Relaxed structures from a DFT study of Hf on Sc's site in ScAl7N8 (Cm)

They can include metastable forms and reference structures, such as a clean host or a free molecule. Learned potentials proposed many of the starting structures, and made any amorphous part.

A periodic cell (Al28HfN32Sc3, charge +1), relaxed in r2SCAN:
64
Lattice="-5.0116 6.3218 5.4805 5.0116 6.3218 -5.4805 -5.0257 6.3218 -5.484" pbc="T T T"
Al 0.027 11.041 -8.194
N -0.637 9.483 -7.425
Al -2.52 9.481 -7.327
Al -2.449 12.644 -7.308
N -0.529 12.642 -7.311
N -2.988 6.32 -5.483
Al 0.043 6.322 -5.455
N 2.009 6.322 -5.463
Hf 5.004 6.326 -5.482
Al -4.983 9.504 -5.468
N -3.037 9.479 -5.467
Sc -0.01 9.485 -5.488
N 2.064 9.483 -5.482
N -2.959 12.643 -5.487
Al -4.984 15.78 -5.467
N -3.037 15.808 -5.466
N -0.582 7.806 -4.499
Al -2.454 7.905 -4.526
Al 2.521 7.928 -4.529
N -5.604 7.986 -4.502
N -5.606 10.965 -4.493
Al -2.471 11.082 -4.541
N -0.589 11.158 -4.496
Al -2.471 14.205 -4.541
N -5.607 14.32 -4.492
N -5.603 17.302 -4.504
Al 0.035 11.063 -2.752
N -3.082 4.727 -2.728
Al 0.029 4.765 -2.733
N 1.939 4.753 -2.724
Al -4.985 7.922 -2.712
N -3.082 7.914 -2.729
Al 0.029 7.88 -2.733
N 1.938 7.89 -2.723
Al -4.987 11.042 -2.736
N -3.078 11.05 -2.727
Al -4.987 14.244 -2.735
N -3.078 14.239 -2.728
N -0.627 6.322 -1.936
N -5.649 9.481 -1.944
Al -7.442 12.643 -1.85
Al -2.539 12.645 -1.854
N -0.624 12.642 -1.924
Al -2.438 3.16 -1.826
N -0.52 3.16 -1.825
Al -2.509 6.321 -1.84
Al -7.531 9.483 -1.846
Al -2.44 9.483 -1.827
N -0.522 9.485 -1.824
N -5.535 12.642 -1.819
Al -4.98 6.322 0.024
N -3.028 6.321 0.016
Sc -0.006 6.321 0.001
Sc -5.023 9.479 -0.006
N -2.948 9.483 -0.002
Al -2.463 4.728 0.942
Al -2.464 7.915 0.941
N -5.6 7.806 0.987
Al -2.49 11.037 0.951
Al -7.465 11.059 0.955
N -5.593 11.16 0.981
Al -4.977 7.901 2.731
N -3.074 4.758 2.759
N -3.075 7.883 2.759

A periodic cell (Al28HfN32Sc3, charge -1), relaxed in r2SCAN:
64
Lattice="-5.0116 6.3218 5.4805 5.0116 6.3218 -5.4805 -5.0257 6.3218 -5.484" pbc="T T T"
Al -0.001 11.074 -8.232
N -0.627 9.493 -7.471
Al -2.506 9.491 -7.347
Al -2.46 12.655 -7.284
Al -2.529 15.802 -7.298
N -0.543 12.638 -7.241
N 1.936 6.321 -5.47
N -2.9 9.548 -5.475
Sc -0.109 9.499 -5.502
N 1.979 9.467 -5.488
N -2.965 12.66 -5.462
Al -4.998 15.811 -5.457
N -3.044 15.797 -5.446
Al -2.498 7.906 -4.58
N -0.605 7.799 -4.499
Al 2.441 7.916 -4.505
N -5.597 10.849 -4.537
Al -2.455 11.108 -4.524
N -0.575 11.175 -4.469
Al -2.453 14.208 -4.504
N -5.589 14.295 -4.538
N -5.599 17.336 -4.521
N -5.762 7.933 -4.347
Al 0.004 4.816 -2.762
Al -5.019 10.997 -2.769
Al -5.006 14.244 -2.768
N -3.124 4.756 -2.742
N 1.93 4.778 -2.735
Al -5.03 7.911 -2.672
N -3.114 7.923 -2.745
Al -0.007 7.894 -2.727
N 1.883 7.896 -2.682
N -3.118 11.04 -2.734
Al 0.026 11.054 -2.735
N -3.107 14.24 -2.716
N -0.626 3.312 -1.902
Al -2.532 6.327 -1.854
N -0.656 6.353 -1.941
N -5.66 9.477 -1.88
N -5.545 12.632 -1.863
N -0.716 12.553 -1.938
Al -7.454 12.657 -1.859
Al -2.491 3.192 -1.83
Al -2.462 9.491 -1.836
N -0.545 9.481 -1.826
Al -2.582 12.63 -1.848
Hf 0.018 0.19 -0.092
Al 0.093 2.933 -0.114
Sc -0.019 6.248 -0.004
N -3.017 6.309 0.011
N -2.943 9.487 -0.007
N -7.958 12.599 -0.014
Al -5.016 12.643 -0.003
Al -4.971 6.34 0.091
Sc -5.021 9.464 0.061
Al -2.455 4.678 0.925
Al -2.444 7.91 0.917
Al -2.46 11.064 0.932
Al -7.487 11.059 0.951
N -5.612 11.175 0.963
N -5.578 7.808 1.097
N -3.012 7.9 2.708
N -3.075 4.748 2.757
Al -4.939 7.933 2.975

A periodic cell (Al28HfN32Sc3, charge -1, atomic moments summing to 1 μB), relaxed in r2SCAN:
64
Lattice="-5.0116 6.3218 5.4805 5.0116 6.3218 -5.4805 -5.0257 6.3218 -5.484" pbc="T T T"
Al 0.012 11.061 -8.226
N -0.657 9.491 -7.461
Al -2.537 9.485 -7.334
N -0.536 12.638 -7.261
Al -2.452 12.654 -7.305
Al -2.516 15.797 -7.314
Hf 4.858 6.485 -5.571
Al 0.016 6.322 -5.47
N 1.97 6.3 -5.456
N -3.011 9.499 -5.468
Sc -0.051 9.467 -5.519
N 2.018 9.493 -5.484
N -2.961 12.646 -5.48
Al -4.995 15.813 -5.461
N -3.046 15.802 -5.462
Al -2.5 7.887 -4.552
Al 2.535 7.937 -4.558
N -0.609 7.798 -4.498
N -5.604 10.922 -4.512
Al -2.477 11.078 -4.532
N -0.593 11.127 -4.514
Al -2.471 14.206 -4.528
N -5.613 14.31 -4.523
N -5.601 17.318 -4.513
N -5.653 8.025 -4.317
Al 0.014 4.811 -2.759
Al 0.046 11.008 -2.774
Al -5.015 14.244 -2.759
N -3.103 4.731 -2.722
N 1.93 4.773 -2.73
N -3.082 7.919 -2.712
Al 0.014 7.884 -2.737
N 1.916 7.892 -2.722
Al -5.008 11.025 -2.741
N -3.107 11.052 -2.724
N -3.117 14.241 -2.741
Al -4.982 7.925 -2.637
N -0.666 12.514 -2.039
N -0.555 3.272 -1.885
N -0.642 6.343 -1.934
N -5.646 9.495 -1.867
Al -2.44 3.143 -1.818
Al -2.521 6.317 -1.839
Al -2.449 9.494 -1.824
N -0.534 9.463 -1.827
N -5.563 12.645 -1.838
Al -7.487 12.656 -1.826
Al -2.524 12.668 -1.849
Al 0.029 3.051 -0.038
N -3.033 6.315 0.021
Sc -0.011 6.29 -0.001
N -2.953 9.483 0.002
N -8.031 12.642 -0.006
Al -4.989 6.317 0.069
Sc -5.032 9.484 0.065
Al -2.458 4.708 0.937
Al -2.467 7.912 0.936
Al -2.46 11.043 0.948
Al -7.526 11.088 0.942
N -5.6 7.801 1.045
N -5.638 11.185 0.974
N -3.063 7.894 2.734
N -3.063 4.74 2.753
Al -4.992 7.891 2.875

A periodic cell (Al28HfN32Sc3, charge -3), relaxed in r2SCAN:
64
Lattice="-5.0116 6.3218 5.4805 5.0116 6.3218 -5.4805 -5.0257 6.3218 -5.484" pbc="T T T"
Al -0.022 11.096 -8.199
N -0.614 9.507 -7.418
Al -2.498 9.484 -7.317
Al -2.447 12.653 -7.262
N -0.533 12.654 -7.193
Al -4.913 9.207 -5.601
Al -4.911 16.102 -5.602
N 1.896 6.332 -5.473
N 2.007 9.471 -5.503
Sc -0.08 9.525 -5.445
N -2.864 9.555 -5.443
N -2.933 12.653 -5.438
N -2.864 15.752 -5.443
Al -2.464 7.915 -4.579
N -5.538 10.876 -4.599
N -5.539 14.428 -4.6
N -0.571 7.803 -4.509
Al 2.484 7.902 -4.522
Al -2.399 11.114 -4.485
Al -2.399 14.192 -4.486
N -5.73 7.907 -4.39
N -0.511 11.184 -4.37
N -5.73 17.401 -4.392
N -3.132 4.765 -2.769
N -3.131 7.899 -2.768
Al -5.008 11.005 -2.814
Al -5.009 14.303 -2.815
Al -0.004 4.795 -2.745
N 1.899 4.774 -2.684
Al -5.033 7.89 -2.717
Al -0.004 7.867 -2.745
N 1.899 7.89 -2.683
N -3.123 11.046 -2.733
N -3.123 14.261 -2.733
Al 0.1 11.042 -2.509
N -0.792 12.652 -1.985
Al -2.497 3.19 -1.853
N -0.642 3.292 -1.905
Al -2.524 6.332 -1.874
N -0.652 6.331 -1.945
N -0.641 9.372 -1.906
N -5.626 9.479 -1.936
Al -2.497 9.474 -1.851
Al -7.412 12.654 -1.89
N -5.509 12.654 -1.917
Al -7.508 9.5 -1.836
Al -2.619 12.654 -1.847
N -2.97 6.331 -0.006
Sc 0.006 6.331 -0.006
Sc -5.092 9.46 0.037
N -3.005 9.513 -0.021
N -7.814 12.655 -0.038
Al -5.041 12.654 -0.027
Al -4.925 6.332 0.146
Al -2.395 4.687 0.88
Al -2.395 7.976 0.881
Al -7.476 11.072 0.9
Al -2.528 11.083 0.958
N -5.583 11.184 0.971
N -5.523 7.8 1.112
N -2.961 4.752 2.68
N -2.96 7.911 2.68
Al -4.91 7.942 2.974
Hf -4.912 6.335 5.276

A periodic cell (Al28HfN32Sc3, charge -3, atomic moments summing to 1 μB), relaxed in r2SCAN:
64
Lattice="-5.0116 6.3218 5.4805 5.0116 6.3218 -5.4805 -5.0257 6.3218 -5.484" pbc="T T T"
Al 0.035 11.078 -8.216
N -0.593 9.534 -7.391
Al -2.463 9.518 -7.329
Al -2.413 12.644 -7.275
N -0.5 12.644 -7.244
Al -0.117 6.321 -5.46
Al -4.93 9.33 -5.532
N 2.069 9.438 -5.513
N -2.95 9.507 -5.455
Sc -4.991 12.642 -5.484
N -2.912 12.643 -5.454
N -2.947 15.78 -5.455
Al -4.928 15.956 -5.531
N -2.762 6.322 -5.39
N 1.821 6.322 -5.417
Sc 0.001 9.515 -5.442
N -5.541 10.903 -4.587
N -5.538 14.382 -4.588
N -0.563 7.84 -4.468
N -5.635 7.926 -4.454
Al -2.436 7.906 -4.52
Al 2.534 7.872 -4.534
Al -2.424 11.095 -4.481
Al -2.423 14.191 -4.481
N -5.636 17.359 -4.453
N -0.527 11.179 -4.41
Al -5.079 11.005 -2.775
Al -5.078 14.282 -2.775
N -3.072 4.727 -2.718
Al 0.045 4.75 -2.722
N 1.949 4.786 -2.695
Al -4.977 7.887 -2.737
N -3.073 7.916 -2.718
Al 0.044 7.894 -2.722
N 1.948 7.858 -2.695
N -3.185 11.017 -2.746
N -3.182 14.269 -2.745
Al 0.152 11.201 -2.584
N -0.539 3.182 -1.869
Al -2.486 6.322 -1.856
N -0.608 6.322 -1.939
N -5.606 9.431 -1.912
N -0.54 9.462 -1.868
Al -7.676 12.645 -1.872
N -5.571 12.644 -1.875
N -1.027 12.636 -1.939
Al -2.437 3.128 -1.847
Al -7.477 9.448 -1.849
Al -2.439 9.516 -1.848
Al -2.793 12.643 -1.812
N -2.97 6.322 0.004
Sc -5.011 9.449 0.037
N -2.943 9.527 -0.033
Al -4.93 6.321 0.095
Al -2.385 4.667 0.879
Al -2.382 7.977 0.877
Al -2.477 11.093 0.945
Al -7.447 11.06 0.961
N -5.574 11.124 1.012
N -5.537 7.785 1.073
N -2.898 4.62 2.642
N -2.891 8.025 2.641
Al -4.854 7.762 2.899
Hf -4.896 6.322 5.195

A periodic cell (Al28HfN32Sc3, charge -2, atomic moments summing to 0.5 μB), relaxed in r2SCAN:
64
Lattice="-5.0116 6.3218 5.4805 5.0116 6.3218 -5.4805 -5.0257 6.3218 -5.484" pbc="T T T"
Al 0.011 11.059 -8.23
N -0.645 9.482 -7.475
Al -2.526 9.487 -7.342
Al -2.445 12.657 -7.297
N -0.531 12.626 -7.224
N -2.932 9.526 -5.474
Sc -0.088 9.472 -5.522
N 1.989 9.485 -5.483
N -2.957 12.645 -5.472
Al -4.99 15.801 -5.458
N -3.038 15.79 -5.453
Al -2.515 7.889 -4.576
Al 2.514 7.928 -4.552
N -0.611 7.794 -4.5
N -5.598 10.864 -4.525
Al -2.458 11.085 -4.523
N -0.573 11.133 -4.492
Al -2.456 14.197 -4.511
N -5.595 14.279 -4.544
N -5.592 17.29 -4.506
N -5.71 7.971 -4.25
Al 0.019 4.858 -2.791
Al -5.012 11 -2.753
Al 0.052 11.002 -2.757
Al -5.015 14.236 -2.773
N -3.114 4.738 -2.726
N 1.94 4.786 -2.74
N -3.088 7.92 -2.718
Al 0.008 7.893 -2.738
N 1.902 7.894 -2.706
N -3.114 11.046 -2.726
N -3.122 14.236 -2.738
Al -4.989 7.911 -2.613
N -0.69 12.467 -2.016
N -0.59 3.378 -1.947
N -0.647 6.366 -1.94
N -5.564 12.636 -1.857
Al -2.439 3.149 -1.817
Al -2.521 6.315 -1.847
Al -7.518 9.47 -1.822
N -5.637 9.487 -1.837
Al -2.45 9.494 -1.827
N -0.536 9.456 -1.826
Al -7.491 12.661 -1.83
Al -2.524 12.663 -1.843
Hf -0.143 0.209 -0.1
Al 0.039 2.929 -0.136
Sc -0.009 6.241 -0.01
N -3.018 6.304 0.019
N -2.945 9.477 -0.001
N -8.014 12.618 -0.006
Al -5.004 12.647 -0.011
N -3.06 12.616 0.021
Al -4.976 6.321 0.105
Sc -5.024 9.47 0.103
Al -2.449 4.683 0.934
Al -2.45 7.903 0.928
Al -2.441 11.046 0.939
Al -7.522 11.081 0.945
N -5.635 11.198 0.951
N -5.589 7.794 1.094
N -3.027 7.9 2.714
N -3.055 4.731 2.756
Al -4.977 7.925 3.016

A periodic cell (Al28HfN32Sc3, atomic moments summing to 0.5 μB), relaxed in r2SCAN:
64
Lattice="-5.0116 6.3218 5.4805 5.0116 6.3218 -5.4805 -5.0257 6.3218 -5.484" pbc="T T T"
Al 0.024 11.061 -8.229
N -0.626 9.491 -7.46
Al -2.506 9.484 -7.344
Al -2.445 12.646 -7.303
N -0.527 12.642 -7.285
Al 0.03 6.318 -5.475
N 1.985 6.324 -5.476
Al -4.949 9.378 -5.531
N -2.976 9.501 -5.476
Sc -0.046 9.487 -5.508
N 2.029 9.474 -5.49
N -2.951 12.648 -5.482
Al -4.977 15.805 -5.469
N -3.028 15.8 -5.462
Al -2.459 7.899 -4.553
N -0.579 7.8 -4.504
Al 2.49 7.924 -4.52
N -5.59 10.902 -4.529
Al -2.461 11.087 -4.542
N -0.579 11.159 -4.494
Al -2.452 14.204 -4.528
N -5.59 14.314 -4.526
N -5.575 17.341 -4.533
N -5.677 7.975 -4.428
Al 0.027 4.783 -2.752
Al -4.997 11.018 -2.762
Al 0.036 11.054 -2.754
Al -4.991 14.244 -2.763
N -3.092 4.74 -2.74
N 1.946 4.763 -2.738
Al -4.999 7.919 -2.697
N -3.088 7.915 -2.741
Al 0.022 7.883 -2.733
N 1.921 7.892 -2.708
N -3.094 11.038 -2.74
N -3.088 14.24 -2.729
N -0.679 12.589 -1.954
N -0.565 3.227 -1.866
N -0.631 6.332 -1.944
N -5.645 9.481 -1.915
Al -2.561 12.633 -1.865
Al -7.443 12.651 -1.853
Al -2.458 3.174 -1.835
Al -2.51 6.321 -1.85
Al -7.527 9.482 -1.836
Al -2.442 9.485 -1.837
N -0.525 9.48 -1.833
N -5.532 12.637 -1.848
Hf 0.014 0.124 -0.074
N -3.016 6.315 0.009
Sc -0.003 6.287 -0.005
Sc -5.01 9.471 0.024
N -2.931 9.489 -0.008
N -7.963 12.62 -0.006
Al -4.97 6.328 0.051
Al -2.448 4.704 0.927
Al -2.445 7.914 0.923
Al -7.47 11.058 0.946
Al -2.454 11.056 0.934
N -5.577 7.804 1.041
N -5.593 11.165 0.969
N -3.032 7.891 2.725
N -3.067 4.753 2.751
Al -4.949 7.901 2.846

A periodic cell (Al56HfN64Sc7, charge +1), relaxed in r2SCAN:
128
Lattice="-10.0372 -6.3218 -0.0035 10.0372 -6.3218 0.0035 0.0141 -6.3218 10.9645" pbc="T T T"
N -2.949 -9.482 0.001
Al 0.04 -9.459 0.019
N 1.984 -9.487 0.018
N -8.019 -6.323 -0.003
Al -4.97 -6.322 0.028
N -3.026 -6.322 0.016
N 2.072 -6.322 0.002
Al 5.048 -6.322 0.029
N 7.024 -6.322 0.02
Hf 10.021 -6.319 0.003
N -2.949 -3.162 0
Al 0.039 -3.187 0.019
N 1.983 -3.157 0.017
Al -2.463 -7.915 0.948
Al 2.559 -7.885 0.949
Al 2.559 -4.759 0.95
Al -2.464 -4.73 0.948
Al 2.562 -11.059 0.959
Al -2.499 -11.038 0.952
N -0.581 -10.985 0.981
N -0.58 -8.001 0.99
Al -7.474 -7.908 0.956
Al 7.538 -7.928 0.956
N -5.607 -7.801 0.984
N 4.445 -7.811 0.988
N -5.608 -4.843 0.983
N 4.445 -4.833 0.987
N -0.581 -4.644 0.99
N -0.581 -1.659 0.979
Al -4.988 -11.081 2.749
Al -4.987 -7.882 2.749
Al 0.037 -7.918 2.749
Al -4.987 -4.762 2.748
Al 0.037 -4.726 2.75
N -3.075 -11.078 2.756
Al 0.036 -11.041 2.774
N 1.936 -11.05 2.755
Al -10.002 -7.926 2.77
N -8.101 -7.917 2.751
N -3.08 -7.887 2.754
N 1.945 -7.917 2.757
Al 5.049 -7.885 2.753
N 6.963 -7.888 2.76
N -3.08 -4.757 2.754
N 1.944 -4.728 2.757
N -0.627 -9.483 3.538
N -5.647 -6.322 3.542
N 4.398 -6.322 3.547
N -0.628 -3.161 3.539
Al 2.513 -12.644 3.646
Al -2.513 -9.479 3.642
Al 7.524 -9.488 3.645
Al 2.514 -6.322 3.644
Al -2.439 -12.644 3.662
N -0.518 -12.644 3.658
Al -7.45 -9.487 3.658
N -5.535 -9.482 3.661
Al 2.587 -9.479 3.662
N 4.502 -9.483 3.664
Al -2.436 -6.322 3.656
N -0.516 -6.322 3.662
N -2.942 -12.644 5.482
Al 0.044 -12.644 5.517
N 1.994 -12.644 5.498
Sc 5.018 -12.644 5.481
N -7.968 -9.484 5.478
Al -4.976 -9.482 5.51
N -3.022 -9.483 5.497
Sc -0.001 -9.482 5.48
N 2.07 -9.482 5.482
Al 5.061 -9.484 5.514
N 7.015 -9.483 5.501
Sc 10.036 -9.484 5.483
N -2.947 -6.322 5.478
Al 0.042 -6.322 5.508
N 1.993 -6.322 5.501
Sc 5.021 -6.322 5.484
Al -2.458 -14.21 6.428
Al 2.56 -14.24 6.428
Al -2.458 -11.078 6.428
Al 7.573 -11.079 6.426
Al -7.475 -11.048 6.42
Al 2.56 -11.048 6.427
Al -2.464 -7.887 6.422
Al 2.562 -7.917 6.424
N -0.573 -14.132 6.472
N -0.573 -11.155 6.471
N -5.594 -10.969 6.471
N 4.444 -10.969 6.473
N -5.593 -7.996 6.469
N 4.444 -7.996 6.474
N -0.579 -7.804 6.474
N -0.578 -4.84 6.475
Al -4.976 -14.244 8.228
N -3.068 -14.238 8.241
Al 0.046 -14.202 8.229
N 1.953 -14.212 8.241
Al -9.993 -11.062 8.212
N -8.092 -11.081 8.239
N -3.068 -11.051 8.241
Al 0.046 -11.086 8.229
N 1.953 -11.077 8.24
Al -4.976 -11.043 8.228
Al 5.056 -11.044 8.229
N 6.97 -11.049 8.241
Al -4.981 -7.923 8.226
N -3.067 -7.917 8.238
Al 0.044 -7.905 8.213
N 1.945 -7.885 8.243
N -0.611 -12.644 9.03
N -5.635 -9.484 9.028
N 4.403 -9.482 9.031
N -0.615 -6.323 9.047
Al -2.431 -15.802 9.138
N -0.51 -15.808 9.147
Al 2.523 -15.803 9.122
Al -7.434 -12.644 9.115
Al -2.494 -12.644 9.122
Al 2.593 -12.644 9.141
N 4.516 -12.644 9.148
Al 7.501 -12.644 9.115
Al -2.431 -9.486 9.138
N -0.51 -9.48 9.147
Al 2.523 -9.486 9.122
N -5.532 -12.644 9.151
Sc 0.012 -12.644 10.963
Sc -5.011 -9.487 10.959
Sc 5.026 -9.479 10.962

A periodic cell (Al56HfN64Sc7, charge -1), relaxed in r2SCAN:
128
Lattice="-10.0372 -6.3218 -0.0035 10.0372 -6.3218 0.0035 0.0141 -6.3218 10.9645" pbc="T T T"
Sc 4.973 -9.466 0.006
N 2.128 -9.432 0.024
N -7.954 -6.356 0.018
Sc -0.015 -6.376 0.002
Al -4.966 -6.325 0.032
N -3.011 -6.336 0.02
N 2.065 -6.31 0.002
Al 5.046 -6.309 0.038
N 6.986 -6.321 0.025
N -2.963 -3.158 0.009
Al 0.031 -3.162 0.038
N 1.989 -3.161 0.022
Al 2.566 -11.059 0.925
Al -2.422 -7.953 0.936
Al 2.542 -4.754 0.949
Al -2.457 -4.729 0.946
Al -2.539 -11.048 0.981
N -0.539 -8.094 0.951
Al -7.478 -7.905 0.962
Al 2.58 -7.861 0.958
Al 7.586 -7.912 0.951
N -5.596 -7.806 0.996
N 4.465 -7.776 1.015
N -5.582 -4.844 0.992
N 4.429 -4.823 1.001
N -0.572 -4.667 0.991
N -0.557 -1.655 0.983
N -0.701 -11.017 1.116
N 1.939 -11.042 2.749
Al -4.974 -7.878 2.748
Al 0.039 -7.945 2.721
Al -4.97 -4.755 2.747
Al -5.011 -11.073 2.766
N -3.118 -11.07 2.795
Al 0.021 -11.049 2.795
Al -10.007 -7.923 2.752
N -8.096 -7.911 2.762
N -3.063 -7.886 2.754
N 1.949 -7.914 2.763
Al 5.07 -7.871 2.763
N 6.979 -7.886 2.772
N -3.063 -4.753 2.764
Al 0.036 -4.727 2.756
N 1.946 -4.721 2.763
N -5.633 -6.314 3.547
Al 2.518 -12.635 3.637
N -0.626 -9.479 3.568
Al 2.502 -6.322 3.647
N 4.385 -6.319 3.558
N -0.607 -3.168 3.571
Al -2.43 -12.635 3.665
N -0.515 -12.648 3.683
Al -7.462 -9.472 3.664
N -5.546 -9.465 3.665
Al -2.508 -9.478 3.65
Al 2.593 -9.476 3.655
N 4.514 -9.479 3.668
Al 7.549 -9.483 3.658
Al -2.414 -6.321 3.66
N -0.501 -6.331 3.67
Sc -0.005 -15.823 5.534
Sc -5.013 -12.639 5.479
N -2.945 -12.633 5.484
Al 0.045 -12.63 5.508
N 1.999 -12.627 5.494
Sc 5.035 -12.628 5.483
N -7.966 -9.47 5.479
Al -4.973 -9.469 5.506
N -3.025 -9.469 5.501
Sc 0.008 -9.472 5.486
N 2.079 -9.473 5.481
Al 5.069 -9.476 5.521
N 7.027 -9.482 5.517
N -2.929 -6.309 5.487
N 1.997 -6.315 5.498
Al 0.042 -6.3 5.55
Al -2.453 -14.195 6.432
Al 2.558 -14.226 6.424
N -0.573 -14.1 6.448
Al -2.459 -11.067 6.43
Al -7.464 -11.038 6.409
Al 2.562 -11.038 6.426
Al -2.455 -7.88 6.43
Al 2.557 -7.903 6.429
N -0.573 -11.143 6.472
Al 7.619 -11.077 6.469
N -5.574 -10.959 6.453
N 4.441 -10.961 6.474
N -5.596 -7.978 6.459
N 4.436 -7.99 6.473
N -0.575 -7.811 6.472
N -0.54 -4.838 6.571
Al -4.993 -14.223 8.228
N -3.105 -14.205 8.226
Al 0.031 -14.151 8.204
N 1.952 -14.192 8.234
N -8.01 -11.058 8.199
Al 0.037 -11.066 8.235
N 1.948 -11.062 8.237
Al -4.981 -11.034 8.223
N -3.072 -11.039 8.239
Al 5.048 -11.03 8.235
Al -4.986 -7.912 8.22
N -3.093 -7.921 8.227
Al 0.024 -7.906 8.228
N 1.937 -7.871 8.244
N 6.944 -11.04 8.253
Al 0.102 -17.356 8.465
N -0.618 -12.606 9.027
N -5.612 -9.467 9.013
N 4.387 -9.466 9.024
N -0.705 -6.41 9.024
Al -2.453 -15.767 9.125
Al 2.544 -15.796 9.121
N -0.598 -15.656 9.058
Al 7.478 -12.651 9.123
Al -7.444 -12.61 9.136
Al -2.499 -12.633 9.12
Al 2.585 -12.633 9.144
N 4.503 -12.632 9.149
Al -2.44 -9.475 9.148
Al 2.509 -9.468 9.127
N -5.53 -12.631 9.153
N -0.517 -9.488 9.152
Al 0.125 -16.006 10.849
Hf 0.028 -18.802 10.893
N -2.969 -15.815 10.959
Sc 5.009 -9.476 10.962

A periodic cell (Al56HfN64Sc7, atomic moments summing to 0.5 μB), relaxed in r2SCAN:
128
Lattice="-10.0372 -6.3218 -0.0035 10.0372 -6.3218 0.0035 0.0141 -6.3218 10.9645" pbc="T T T"
N 2.044 -9.464 0.025
Sc 5.006 -9.476 0.002
N -7.973 -6.344 0.015
Al -4.968 -6.325 0.031
N -3.017 -6.329 0.019
Sc -0.011 -6.348 0.002
N 2.067 -6.319 0.002
Al 5.044 -6.317 0.034
N 7.002 -6.32 0.022
N -2.944 -3.157 0.006
Al 0.038 -3.165 0.028
N 1.989 -3.16 0.019
Al 2.57 -11.062 0.943
Al -2.444 -7.934 0.942
Al 2.549 -4.758 0.949
Al -2.457 -4.729 0.948
Al -2.524 -11.041 0.969
N -0.559 -8.051 0.967
Al -7.474 -7.906 0.96
Al 2.566 -7.878 0.954
Al 7.575 -7.914 0.951
N -5.597 -7.805 0.992
N 4.451 -7.798 0.999
N -5.59 -4.841 0.988
N 4.436 -4.83 0.995
N -0.573 -4.65 0.99
N -0.553 -1.636 0.969
N -0.654 -10.986 1.055
Al -4.98 -7.881 2.75
Al 0.036 -7.933 2.735
Al -4.977 -4.758 2.748
Al -5.003 -11.078 2.759
N -3.101 -11.074 2.777
Al 0.025 -11.043 2.783
N 1.936 -11.047 2.752
Al -10.001 -7.921 2.753
N -8.096 -7.916 2.759
N -3.072 -7.887 2.755
N 1.944 -7.917 2.76
Al 5.059 -7.879 2.756
N 6.972 -7.888 2.763
N -3.071 -4.756 2.758
Al 0.037 -4.725 2.752
N 1.945 -4.725 2.761
N -5.639 -6.318 3.545
N -0.617 -3.161 3.55
Al 2.515 -12.641 3.642
Al -2.513 -9.479 3.648
N -0.629 -9.48 3.557
Al 2.506 -6.325 3.645
N 4.389 -6.323 3.552
Al -2.437 -12.639 3.663
N -0.519 -12.646 3.669
Al -7.458 -9.481 3.663
N -5.543 -9.475 3.664
Al 2.588 -9.479 3.659
N 4.508 -9.482 3.666
Al 7.538 -9.485 3.65
Al -2.425 -6.322 3.658
N -0.509 -6.326 3.665
N -2.946 -12.641 5.482
Al 0.04 -12.641 5.511
N 1.992 -12.638 5.496
Sc 5.025 -12.638 5.483
N -7.97 -9.48 5.48
Al -4.979 -9.477 5.51
N -3.028 -9.478 5.501
Sc 0 -9.48 5.484
N 2.072 -9.479 5.482
Al 5.064 -9.481 5.518
N 7.02 -9.484 5.508
Sc 10.03 -9.496 5.506
N -2.939 -6.316 5.482
Al 0.041 -6.312 5.529
N 1.994 -6.319 5.499
Sc 5.02 -6.321 5.483
Al -2.458 -14.204 6.43
Al 2.554 -14.236 6.427
Al -2.462 -11.075 6.429
Al 7.595 -11.079 6.447
Al -7.472 -11.045 6.418
Al 2.558 -11.046 6.426
Al -2.462 -7.886 6.425
Al 2.557 -7.912 6.427
N -0.575 -14.121 6.462
N -0.576 -11.153 6.472
N -5.587 -10.966 6.464
N 4.439 -10.967 6.472
N -5.6 -7.99 6.465
N 4.438 -7.994 6.474
N -0.58 -7.81 6.47
N -0.559 -4.839 6.525
Al -4.985 -14.234 8.228
N -3.087 -14.224 8.234
Al 0.032 -14.188 8.222
N 1.947 -14.207 8.24
N -8.052 -11.072 8.22
Al 0.039 -11.081 8.232
N 1.948 -11.071 8.238
Al -4.98 -11.041 8.228
N -3.072 -11.046 8.24
Al 5.049 -11.037 8.231
N 6.952 -11.044 8.245
Al -4.988 -7.921 8.224
N -3.086 -7.923 8.231
Al 0.028 -7.905 8.22
N 1.937 -7.877 8.244
Al 0.071 -17.384 8.33
N -0.616 -12.631 9.029
N -5.626 -9.478 9.025
N 4.393 -9.475 9.025
N -0.678 -6.371 9.02
Al -2.443 -15.787 9.132
Al 2.529 -15.805 9.126
N -0.554 -15.745 9.11
Al 7.481 -12.65 9.116
Al -7.441 -12.627 9.131
Al -2.499 -12.641 9.122
Al 2.586 -12.641 9.142
N 4.507 -12.64 9.148
Al -2.434 -9.482 9.141
N -0.512 -9.486 9.147
Al 2.513 -9.477 9.123
N -5.532 -12.64 9.153
Hf 0.017 -18.853 10.91
Al 0.089 -15.893 10.929
N -2.958 -15.809 10.962
Sc 5.013 -9.479 10.961
